Relaxed structures from a DFT study of B at the Σ17 (530)[001] symmetric tilt grain boundary in bcc Mo

They can include metastable forms and reference structures, such as a clean host or a free molecule. Learned potentials proposed many of the starting structures, and made any amorphous part.

A periodic cell (1 B and 143 Mo atoms), relaxed in r2SCAN with the first 24 atoms held:
144
Lattice="9.4523 0 0 4.7262 9.186 0 0 0 26.3686" pbc="T T T"
Mo 3.284 4.9 0.523
Mo 6.435 4.9 0.523
Mo 9.585 4.9 0.523
Mo 4.811 7.105 0.649
Mo 7.962 7.105 0.649
Mo 11.112 7.105 0.649
Mo 2.116 0.154 1.606
Mo 5.267 0.154 1.606
Mo 8.418 0.154 1.606
Mo 3.649 2.293 1.946
Mo 6.8 2.293 1.946
Mo 9.951 2.293 1.946
Mo 6.012 6.886 24.422
Mo 9.163 6.886 24.422
Mo 12.314 6.886 24.422
Mo 4.479 4.747 24.763
Mo 7.63 4.747 24.763
Mo 10.781 4.747 24.763
Mo 2.448 2.512 25.72
Mo 5.598 2.512 25.72
Mo 8.749 2.512 25.72
Mo 0.921 0.307 25.845
Mo 4.072 0.307 25.845
Mo 7.223 0.307 25.845
Mo 5.062 4.441 2.583
Mo 8.212 4.443 2.591
Mo 11.363 4.445 2.59
Mo 3.501 6.638 3.05
Mo 6.65 6.638 3.049
Mo 9.801 6.638 3.051
Mo 5.162 8.762 3.653
Mo 8.313 8.757 3.651
Mo 11.465 8.761 3.654
Mo 2.013 1.769 4.184
Mo 5.166 1.77 4.188
Mo 8.316 1.773 4.192
Mo 3.569 3.913 4.709
Mo 6.723 3.916 4.716
Mo 9.87 3.913 4.709
Mo 5.151 6.077 5.241
Mo 11.45 6.08 5.248
Mo 8.298 6.076 5.254
Mo 6.734 8.227 5.808
Mo 9.883 8.229 5.806
Mo 13.035 8.236 5.808
Mo 3.591 1.202 6.327
Mo 6.741 1.212 6.339
Mo 9.889 1.218 6.347
Mo 2.01 3.364 6.874
Mo 5.165 3.364 6.885
Mo 8.311 3.374 6.905
Mo 3.609 5.535 7.381
Mo 6.752 5.526 7.424
Mo 9.892 5.529 7.405
Mo 5.183 7.684 7.962
Mo 8.331 7.668 7.977
Mo 11.487 7.697 7.97
Mo 2.023 0.658 8.503
Mo 5.186 0.652 8.511
Mo 8.326 0.675 8.52
Mo 3.578 2.794 9.01
Mo 6.738 2.815 9.059
Mo 9.873 2.836 9.08
Mo 5.155 5.002 9.53
Mo 11.482 5.009 9.485
Mo 8.37 4.989 9.658
Mo 3.674 7.141 10.152
Mo 6.827 7.089 10.178
Mo 9.983 7.077 10.168
Mo 0.522 0.121 10.616
Mo 3.668 0.111 10.599
Mo 6.826 0.171 10.649
Mo 1.82 2.317 11.275
Mo 5.004 2.263 11.26
Mo 8.281 2.403 11.339
B 10.216 4.917 11.351
Mo 3.363 4.431 11.556
Mo 6.492 4.398 11.591
Mo 8.704 6.331 12.544
Mo 11.741 6.626 12.533
Mo 5.476 6.659 12.571
Mo 7.001 8.863 12.649
Mo 10.108 8.796 12.651
Mo 13.287 8.88 12.656
Mo 10.569 4.195 13.46
Mo 4.484 4.266 13.696
Mo 7.584 4.257 13.733
Mo 6.07 2.029 13.839
Mo 2.898 2.111 13.846
Mo 9.191 2.023 13.985
Mo 5.736 9.014 14.76
Mo 8.854 9.038 14.754
Mo 12.015 9.015 14.76
Mo 4.169 6.882 15.111
Mo 7.333 6.892 15.121
Mo 10.477 6.856 15.087
Mo 2.7 4.745 15.656
Mo 5.879 4.74 15.747
Mo 9.037 4.748 15.725
Mo 7.46 2.538 16.242
Mo 4.303 2.555 16.204
Mo 10.619 2.567 16.195
Mo 2.673 0.422 16.806
Mo 5.816 0.415 16.797
Mo 8.975 0.413 16.816
Mo 5.829 7.405 17.339
Mo 8.982 7.411 17.335
Mo 12.132 7.405 17.335
Mo 10.578 5.263 17.843
Mo 4.266 5.266 17.855
Mo 7.428 5.267 17.864
Mo 2.705 3.111 18.389
Mo 5.856 3.102 18.401
Mo 9.01 3.105 18.401
Mo 1.128 0.949 18.955
Mo 4.279 0.949 18.958
Mo 7.428 0.945 18.963
Mo 4.284 7.968 19.488
Mo 7.435 7.969 19.486
Mo 10.586 7.968 19.481
Mo 5.87 5.81 20.038
Mo 9.024 5.81 20.035
Mo 12.172 5.809 20.033
Mo 4.297 3.645 20.562
Mo 7.449 3.646 20.566
Mo 10.601 3.647 20.563
Mo 2.719 1.494 21.118
Mo 5.87 1.49 21.121
Mo 9.021 1.491 21.121
Mo 5.876 8.515 21.662
Mo 9.027 8.515 21.661
Mo 12.178 8.513 21.662
Mo 4.335 6.367 22.184
Mo 7.485 6.369 22.186
Mo 10.635 6.368 22.184
Mo 2.767 4.171 22.712
Mo 5.919 4.169 22.715
Mo 9.07 4.17 22.714
Mo 1.105 2.049 23.321
Mo 4.255 2.049 23.321
Mo 7.407 2.049 23.321
Mo 7.405 9.041 23.78
Mo 10.554 9.04 23.782
Mo 13.706 9.04 23.781

A slab (1 B and 144 Mo atoms), relaxed in r2SCAN with the first 24 atoms held:
145
Lattice="9.4523 0 0 4.7262 9.186 0 0 0 38.2" pbc="T T F"
Mo 6.023 6.921 17.161
Mo 9.173 6.921 17.161
Mo 12.324 6.921 17.161
Mo 4.504 4.785 17.497
Mo 7.655 4.785 17.497
Mo 10.805 4.785 17.497
Mo 2.467 2.535 18.453
Mo 5.617 2.535 18.453
Mo 8.768 2.535 18.453
Mo 0.922 0.34 18.576
Mo 4.073 0.34 18.576
Mo 7.224 0.34 18.576
Mo 3.309 4.919 19.626
Mo 6.46 4.919 19.626
Mo 9.611 4.919 19.626
Mo 4.865 7.111 19.786
Mo 8.016 7.111 19.786
Mo 11.166 7.111 19.786
Mo 2.136 0.156 20.697
Mo 5.287 0.156 20.697
Mo 8.438 0.156 20.697
Mo 3.657 2.296 21.05
Mo 6.808 2.296 21.05
Mo 9.958 2.296 21.05
Mo 4.354 4.058 6.493
Mo 7.504 4.057 6.493
Mo 10.655 4.057 6.493
Mo 2.773 2.1 6.913
Mo 5.924 2.1 6.913
Mo 9.075 2.1 6.913
Mo 5.922 9.107 7.471
Mo 9.073 9.107 7.471
Mo 12.224 9.107 7.471
Mo 4.345 6.978 7.935
Mo 7.496 6.978 7.935
Mo 10.647 6.978 7.935
Mo 2.772 4.777 8.416
Mo 5.923 4.778 8.416
Mo 9.074 4.777 8.416
Mo 4.348 2.585 9.036
Mo 7.499 2.585 9.036
Mo 10.65 2.585 9.037
Mo 2.77 0.432 9.54
Mo 5.92 0.432 9.54
Mo 9.071 0.432 9.54
Mo 5.922 7.447 10.055
Mo 9.073 7.447 10.055
Mo 12.223 7.447 10.055
Mo 4.35 5.301 10.603
Mo 7.501 5.301 10.603
Mo 10.652 5.301 10.603
Mo 2.771 3.144 11.171
Mo 5.921 3.144 11.171
Mo 9.072 3.144 11.171
Mo 1.195 0.974 11.714
Mo 4.346 0.974 11.714
Mo 7.496 0.974 11.714
Mo 4.346 8.009 12.23
Mo 7.497 8.009 12.23
Mo 10.647 8.009 12.23
Mo 5.925 5.856 12.777
Mo 9.076 5.856 12.777
Mo 12.227 5.856 12.777
Mo 4.348 3.685 13.319
Mo 7.499 3.685 13.319
Mo 10.65 3.685 13.319
Mo 2.765 1.529 13.872
Mo 5.916 1.529 13.872
Mo 9.067 1.529 13.872
Mo 5.919 8.548 14.402
Mo 9.069 8.548 14.403
Mo 12.22 8.548 14.402
Mo 4.373 6.406 14.927
Mo 7.523 6.406 14.927
Mo 10.674 6.405 14.927
Mo 2.802 4.208 15.452
Mo 5.952 4.208 15.453
Mo 9.103 4.208 15.453
Mo 1.131 2.083 16.062
Mo 4.282 2.083 16.062
Mo 7.433 2.083 16.062
Mo 7.426 9.075 16.516
Mo 10.577 9.074 16.515
Mo 13.727 9.074 16.515
Mo 5.073 4.442 21.679
Mo 8.223 4.443 21.683
Mo 11.375 4.443 21.681
Mo 3.503 6.642 22.146
Mo 6.655 6.64 22.144
Mo 9.805 6.64 22.15
Mo 5.165 8.766 22.747
Mo 8.316 8.766 22.745
Mo 11.467 8.764 22.743
Mo 2.011 1.774 23.276
Mo 5.162 1.777 23.281
Mo 8.313 1.775 23.276
Mo 3.559 3.92 23.8
Mo 6.713 3.921 23.801
Mo 9.862 3.919 23.803
Mo 5.135 6.079 24.326
Mo 8.285 6.084 24.333
Mo 11.435 6.085 24.332
Mo 6.717 8.238 24.881
Mo 9.867 8.238 24.887
Mo 13.016 8.239 24.883
Mo 3.568 1.225 25.425
Mo 6.717 1.224 25.423
Mo 9.869 1.228 25.423
Mo 1.99 3.384 25.973
Mo 5.138 3.386 25.981
Mo 8.287 3.385 25.973
Mo 3.56 5.532 26.497
Mo 6.715 5.533 26.499
Mo 9.863 5.524 26.495
Mo 5.137 7.689 27.018
Mo 8.29 7.695 27.042
Mo 11.436 7.694 27.04
Mo 2.01 0.681 27.578
Mo 5.142 0.666 27.592
Mo 8.273 0.682 27.579
Mo 3.576 2.824 28.142
Mo 6.703 2.821 28.142
Mo 9.864 2.817 28.157
Mo 5.136 5.001 28.682
Mo 8.287 4.973 28.687
Mo 11.438 4.973 28.686
Mo 6.735 7.146 29.187
Mo 9.867 7.13 29.178
Mo 12.997 7.143 29.185
Mo 0.414 0.098 29.655
Mo 3.568 0.157 29.79
Mo 6.713 0.154 29.789
Mo 5.141 2.37 30.243
Mo 1.97 2.299 30.329
Mo 8.308 2.303 30.335
Mo 3.561 4.499 30.755
Mo 6.713 4.498 30.757
Mo 9.866 4.506 30.779
Mo 8.308 6.642 31.285
Mo 11.425 6.642 31.288
Mo 5.144 6.703 31.268
B 9.867 1.325 31.633
Mo 9.864 8.599 31.731
Mo 6.64 8.828 31.703
Mo 13.098 8.823 31.7

A slab (1 B and 143 Mo atoms), relaxed in r2SCAN with the first 24 atoms held:
144
Lattice="9.4523 0 0 4.7262 9.186 0 0 0 38.2" pbc="T T F"
Mo 6.023 6.921 17.161
Mo 9.173 6.921 17.161
Mo 12.324 6.921 17.161
Mo 4.504 4.785 17.497
Mo 7.655 4.785 17.497
Mo 10.805 4.785 17.497
Mo 2.467 2.535 18.453
Mo 5.617 2.535 18.453
Mo 8.768 2.535 18.453
Mo 0.922 0.34 18.576
Mo 4.073 0.34 18.576
Mo 7.224 0.34 18.576
Mo 3.309 4.919 19.626
Mo 6.46 4.919 19.626
Mo 9.611 4.919 19.626
Mo 4.865 7.111 19.786
Mo 8.016 7.111 19.786
Mo 11.166 7.111 19.786
Mo 2.136 0.156 20.697
Mo 5.287 0.156 20.697
Mo 8.438 0.156 20.697
Mo 3.657 2.296 21.05
Mo 6.808 2.296 21.05
Mo 9.958 2.296 21.05
Mo 4.354 4.058 6.494
Mo 7.504 4.057 6.494
Mo 10.655 4.057 6.494
Mo 2.773 2.1 6.913
Mo 5.924 2.1 6.913
Mo 9.075 2.1 6.913
Mo 5.922 9.107 7.472
Mo 9.073 9.107 7.471
Mo 12.224 9.107 7.472
Mo 4.345 6.978 7.935
Mo 7.496 6.979 7.935
Mo 10.647 6.979 7.935
Mo 2.772 4.778 8.416
Mo 5.923 4.778 8.416
Mo 9.074 4.778 8.416
Mo 4.349 2.586 9.037
Mo 7.5 2.586 9.037
Mo 10.65 2.586 9.037
Mo 2.77 0.433 9.54
Mo 5.921 0.433 9.54
Mo 9.071 0.433 9.54
Mo 5.922 7.447 10.056
Mo 9.073 7.447 10.056
Mo 12.224 7.447 10.056
Mo 4.35 5.301 10.604
Mo 7.501 5.301 10.604
Mo 10.652 5.301 10.604
Mo 2.771 3.144 11.171
Mo 5.921 3.144 11.171
Mo 9.072 3.144 11.171
Mo 1.195 0.974 11.715
Mo 4.346 0.974 11.714
Mo 7.497 0.974 11.714
Mo 4.346 8.009 12.23
Mo 7.497 8.009 12.23
Mo 10.647 8.009 12.23
Mo 5.926 5.856 12.777
Mo 9.076 5.856 12.777
Mo 12.227 5.856 12.777
Mo 4.348 3.685 13.319
Mo 7.499 3.685 13.319
Mo 10.65 3.685 13.319
Mo 2.765 1.529 13.872
Mo 5.916 1.529 13.872
Mo 9.067 1.529 13.872
Mo 5.919 8.548 14.403
Mo 9.07 8.548 14.403
Mo 12.22 8.548 14.403
Mo 4.373 6.406 14.928
Mo 7.524 6.406 14.927
Mo 10.674 6.406 14.928
Mo 2.801 4.208 15.453
Mo 5.952 4.208 15.453
Mo 9.103 4.208 15.453
Mo 1.131 2.083 16.062
Mo 4.282 2.083 16.062
Mo 7.432 2.083 16.062
Mo 7.426 9.074 16.515
Mo 10.576 9.075 16.515
Mo 13.727 9.075 16.515
Mo 5.073 4.441 21.68
Mo 8.223 4.441 21.68
Mo 11.375 4.441 21.68
Mo 3.502 6.64 22.149
Mo 6.654 6.64 22.148
Mo 9.805 6.64 22.147
Mo 5.164 8.764 22.744
Mo 8.314 8.766 22.747
Mo 11.467 8.767 22.746
Mo 2.012 1.774 23.277
Mo 5.163 1.775 23.278
Mo 8.315 1.774 23.278
Mo 3.561 3.918 23.8
Mo 6.713 3.918 23.8
Mo 9.863 3.919 23.797
Mo 5.135 6.082 24.332
Mo 8.285 6.082 24.328
Mo 11.436 6.084 24.328
Mo 6.716 8.24 24.887
Mo 9.868 8.238 24.883
Mo 13.018 8.24 24.888
Mo 3.567 1.228 25.429
Mo 6.718 1.228 25.428
Mo 9.869 1.227 25.422
Mo 1.99 3.378 25.968
Mo 5.138 3.377 25.973
Mo 8.287 3.378 25.971
Mo 3.566 5.528 26.493
Mo 6.71 5.527 26.492
Mo 9.864 5.527 26.491
Mo 5.137 7.704 27.041
Mo 8.283 7.701 27.027
Mo 11.445 7.703 27.029
Mo 1.989 0.671 27.591
Mo 5.143 0.665 27.589
Mo 8.298 0.67 27.592
Mo 9.866 2.812 28.148
Mo 3.568 2.818 28.159
Mo 6.707 2.816 28.157
Mo 5.137 4.984 28.673
Mo 8.281 4.983 28.664
Mo 11.446 4.984 28.662
Mo 9.865 7.135 29.131
Mo 6.72 7.141 29.176
Mo 13.013 7.143 29.177
Mo 3.586 0.148 29.783
Mo 6.693 0.149 29.79
Mo 0.415 0.151 29.809
Mo 5.143 2.335 30.256
Mo 1.984 2.359 30.275
Mo 8.296 2.356 30.278
Mo 3.558 4.481 30.743
Mo 6.715 4.48 30.742
Mo 9.862 4.477 30.732
Mo 11.403 6.681 31.245
B 9.864 8.348 31.159
Mo 5.141 6.663 31.27
Mo 8.332 6.68 31.251
Mo 6.706 8.645 31.691
Mo 13.038 8.66 31.691

A slab (144 Mo atoms), relaxed in r2SCAN with the first 24 atoms held:
144
Lattice="9.4523 0 0 4.7262 9.186 0 0 0 38.2" pbc="T T F"
Mo 6.023 6.921 17.161
Mo 9.173 6.921 17.161
Mo 12.324 6.921 17.161
Mo 4.504 4.785 17.497
Mo 7.655 4.785 17.497
Mo 10.805 4.785 17.497
Mo 2.467 2.535 18.453
Mo 5.617 2.535 18.453
Mo 8.768 2.535 18.453
Mo 0.922 0.34 18.576
Mo 4.073 0.34 18.576
Mo 7.224 0.34 18.576
Mo 3.309 4.919 19.626
Mo 6.46 4.919 19.626
Mo 9.611 4.919 19.626
Mo 4.865 7.111 19.786
Mo 8.016 7.111 19.786
Mo 11.166 7.111 19.786
Mo 2.136 0.156 20.697
Mo 5.287 0.156 20.697
Mo 8.438 0.156 20.697
Mo 3.657 2.296 21.05
Mo 6.808 2.296 21.05
Mo 9.958 2.296 21.05
Mo 4.354 4.054 6.493
Mo 7.504 4.054 6.493
Mo 10.655 4.054 6.493
Mo 2.773 2.097 6.913
Mo 5.924 2.097 6.913
Mo 9.075 2.097 6.913
Mo 5.922 9.104 7.471
Mo 9.073 9.104 7.471
Mo 12.224 9.104 7.471
Mo 4.345 6.975 7.935
Mo 7.496 6.975 7.935
Mo 10.647 6.975 7.935
Mo 2.772 4.774 8.416
Mo 5.923 4.774 8.416
Mo 9.074 4.774 8.416
Mo 4.348 2.582 9.037
Mo 7.499 2.582 9.037
Mo 10.65 2.582 9.037
Mo 2.77 0.429 9.54
Mo 5.92 0.429 9.54
Mo 9.071 0.429 9.54
Mo 5.922 7.444 10.056
Mo 9.073 7.444 10.056
Mo 12.224 7.444 10.056
Mo 4.35 5.299 10.604
Mo 7.501 5.299 10.604
Mo 10.652 5.299 10.603
Mo 2.771 3.141 11.171
Mo 5.921 3.141 11.171
Mo 9.072 3.141 11.171
Mo 1.195 0.972 11.715
Mo 4.346 0.972 11.715
Mo 7.496 0.972 11.715
Mo 4.346 8.007 12.23
Mo 7.497 8.007 12.23
Mo 10.647 8.007 12.23
Mo 5.926 5.854 12.777
Mo 9.076 5.854 12.777
Mo 12.227 5.854 12.777
Mo 4.348 3.683 13.319
Mo 7.499 3.683 13.319
Mo 10.65 3.683 13.319
Mo 2.765 1.528 13.872
Mo 5.916 1.528 13.872
Mo 9.067 1.528 13.872
Mo 5.919 8.547 14.403
Mo 9.069 8.547 14.403
Mo 12.22 8.547 14.403
Mo 4.372 6.405 14.928
Mo 7.523 6.405 14.928
Mo 10.674 6.405 14.928
Mo 2.802 4.207 15.453
Mo 5.952 4.207 15.453
Mo 9.103 4.207 15.453
Mo 1.131 2.082 16.062
Mo 4.282 2.082 16.062
Mo 7.432 2.082 16.062
Mo 7.426 9.074 16.515
Mo 10.577 9.074 16.515
Mo 13.727 9.074 16.515
Mo 5.074 4.444 21.68
Mo 8.224 4.444 21.68
Mo 11.375 4.444 21.68
Mo 3.502 6.642 22.147
Mo 6.653 6.642 22.147
Mo 9.804 6.642 22.147
Mo 5.165 8.769 22.747
Mo 8.315 8.769 22.747
Mo 11.466 8.769 22.747
Mo 2.011 1.778 23.276
Mo 5.162 1.778 23.276
Mo 8.313 1.778 23.276
Mo 3.561 3.922 23.799
Mo 6.711 3.922 23.799
Mo 9.862 3.922 23.799
Mo 5.133 6.088 24.33
Mo 8.284 6.088 24.33
Mo 11.435 6.088 24.33
Mo 6.716 8.245 24.885
Mo 9.867 8.245 24.885
Mo 13.018 8.245 24.885
Mo 3.566 1.231 25.427
Mo 6.717 1.231 25.427
Mo 9.868 1.231 25.426
Mo 1.987 3.385 25.973
Mo 5.138 3.385 25.973
Mo 8.289 3.385 25.973
Mo 3.562 5.535 26.489
Mo 6.713 5.535 26.489
Mo 9.863 5.535 26.489
Mo 5.137 7.706 27.032
Mo 8.288 7.706 27.032
Mo 11.438 7.706 27.032
Mo 1.991 0.678 27.599
Mo 5.142 0.678 27.599
Mo 8.293 0.678 27.599
Mo 3.563 2.824 28.148
Mo 6.713 2.824 28.148
Mo 9.864 2.824 28.148
Mo 5.137 4.995 28.663
Mo 8.287 4.995 28.663
Mo 11.438 4.995 28.663
Mo 6.715 7.149 29.166
Mo 9.866 7.148 29.166
Mo 13.017 7.148 29.166
Mo 0.413 0.155 29.787
Mo 3.564 0.155 29.787
Mo 6.714 0.155 29.788
Mo 1.985 2.356 30.267
Mo 5.136 2.356 30.268
Mo 8.286 2.356 30.267
Mo 3.562 4.486 30.732
Mo 6.714 4.486 30.732
Mo 9.864 4.486 30.732
Mo 5.139 6.663 31.29
Mo 8.29 6.663 31.289
Mo 11.441 6.663 31.289
Mo 6.72 8.623 31.709
Mo 9.871 8.625 31.708
Mo 13.021 8.623 31.709
